Relaxed structures: MoSeTe on Mo0.25W0.75Se2

In the stack, the two sheets are strained by up to about 3% to share a cell.

The stack (Mo32Se81Te25W21), relaxed in r2SCAN+rVV10:
159
Lattice="17.3074 0 0 8.6537 14.9886 0 0 0 24.5449" pbc="T T F"
Se 3.708 0.713 6.989
Se 12.362 0.714 6.986
Se 9.273 1.785 6.986
Se 17.926 1.784 6.986
Se 6.181 2.855 6.986
Se 14.836 2.855 6.989
Se 3.091 3.926 6.986
Se 11.744 3.926 6.986
Se 8.654 4.996 6.988
Se 17.307 4.997 6.986
Se 5.563 6.066 6.986
Se 14.217 6.066 6.987
Se 11.126 7.138 6.986
Se 19.78 7.138 6.99
Se 8.036 8.208 6.986
Se 16.688 8.207 6.986
Se 13.599 9.279 6.99
Se 22.253 9.279 6.987
Se 10.508 10.348 6.986
Se 19.163 10.349 6.986
Se 7.417 11.42 6.989
Se 16.071 11.421 6.986
Se 12.981 12.491 6.986
Se 21.634 12.49 6.986
Se 9.89 13.561 6.986
Se 18.544 13.561 6.989
Se 15.452 14.632 6.987
Se 24.107 14.632 6.986
Mo 0 -0.001 8.663
W 8.65 0.005 8.666
W 5.569 1.072 8.666
W 14.214 1.067 8.664
W 2.47 2.146 8.665
Mo 11.126 2.141 8.665
W 8.033 3.206 8.664
W 16.697 3.214 8.664
Mo 4.945 4.283 8.665
W 13.594 4.287 8.666
W 19.16 5.347 8.665
W 10.514 5.353 8.664
W 7.414 6.429 8.663
Mo 16.071 6.423 8.666
W 4.333 7.497 8.666
W 12.979 7.488 8.667
Mo 9.891 8.565 8.665
W 18.539 8.568 8.665
W 6.798 9.63 8.666
W 15.458 9.637 8.664
W 12.358 10.712 8.665
Mo 21.017 10.706 8.666
W 9.277 11.777 8.665
W 17.925 11.77 8.664
Mo 14.835 12.849 8.665
W 23.483 12.852 8.665
W 11.742 13.911 8.666
W 20.405 13.919 8.665
Se 3.708 0.711 10.344
Se 12.362 0.716 10.347
Se 9.271 1.784 10.347
Se 17.927 1.782 10.339
Se 6.179 2.857 10.346
Se 14.838 2.858 10.34
Se 3.091 3.926 10.347
Se 11.743 3.923 10.346
Se 8.652 4.995 10.334
Se 17.31 4.996 10.347
Se 5.563 6.07 10.343
Se 14.217 6.067 10.349
Se 11.127 7.135 10.345
Se 19.779 7.136 10.344
Se 8.041 8.208 10.342
Se 16.686 8.208 10.343
Se 13.597 9.282 10.342
Se 22.253 9.279 10.348
Se 10.509 10.349 10.348
Se 19.161 10.345 10.342
Se 7.417 11.421 10.344
Se 16.072 11.422 10.338
Se 12.981 12.492 10.347
Se 21.633 12.49 10.348
Se 9.887 13.559 10.343
Se 18.547 13.56 10.341
Se 15.455 14.632 10.347
Se 24.104 14.635 10.34
Te 3.772 2.169 14.096
Te 7.235 2.167 14.097
Te 10.697 2.169 14.096
Te 14.154 2.166 14.099
Te 17.615 2.171 14.103
Te 5.502 5.162 14.1
Te 8.966 5.167 14.104
Te 12.427 5.168 14.096
Te 15.884 5.167 14.097
Te 19.347 5.167 14.095
Te 7.229 8.164 14.1
Te 10.693 8.166 14.098
Te 14.157 8.161 14.097
Te 17.621 8.164 14.099
Te 21.08 8.164 14.096
Te 8.964 11.162 14.096
Te 12.425 11.16 14.096
Te 15.885 11.16 14.104
Te 19.35 11.165 14.1
Te 22.81 11.161 14.096
Te 10.698 14.162 14.099
Te 14.154 14.159 14.097
Te 17.614 14.162 14.098
Te 21.079 14.158 14.096
Te 24.543 14.156 14.102
Mo 0.311 0.17 15.939
Mo 3.772 0.171 15.938
Mo 7.232 0.17 15.938
Mo 10.694 0.17 15.937
Mo 14.155 0.169 15.938
Mo 2.041 3.169 15.938
Mo 5.502 3.167 15.938
Mo 8.965 3.167 15.938
Mo 12.425 3.168 15.938
Mo 15.885 3.168 15.938
Mo 3.771 6.165 15.937
Mo 7.232 6.165 15.939
Mo 10.695 6.166 15.938
Mo 14.156 6.165 15.938
Mo 17.618 6.165 15.937
Mo 5.501 9.163 15.938
Mo 8.963 9.164 15.938
Mo 12.425 9.163 15.937
Mo 15.887 9.162 15.939
Mo 19.349 9.163 15.938
Mo 7.233 12.16 15.938
Mo 10.695 12.161 15.937
Mo 14.155 12.161 15.938
Mo 17.617 12.162 15.939
Mo 21.079 12.161 15.938
Se 3.771 2.169 17.533
Se 7.233 2.168 17.533
Se 10.694 2.168 17.533
Se 14.155 2.168 17.533
Se 17.617 2.169 17.533
Se 5.502 5.166 17.533
Se 8.963 5.166 17.533
Se 12.425 5.166 17.533
Se 15.886 5.166 17.533
Se 19.348 5.166 17.533
Se 7.233 8.164 17.533
Se 10.694 8.164 17.533
Se 14.156 8.164 17.533
Se 17.617 8.164 17.533
Se 21.078 8.164 17.533
Se 8.964 11.162 17.533
Se 12.425 11.162 17.533
Se 15.886 11.162 17.533
Se 19.348 11.162 17.533
Se 22.809 11.162 17.533
Se 10.694 14.159 17.533
Se 14.156 14.159 17.533
Se 17.617 14.159 17.533
Se 21.078 14.16 17.533
Se 24.54 14.159 17.533
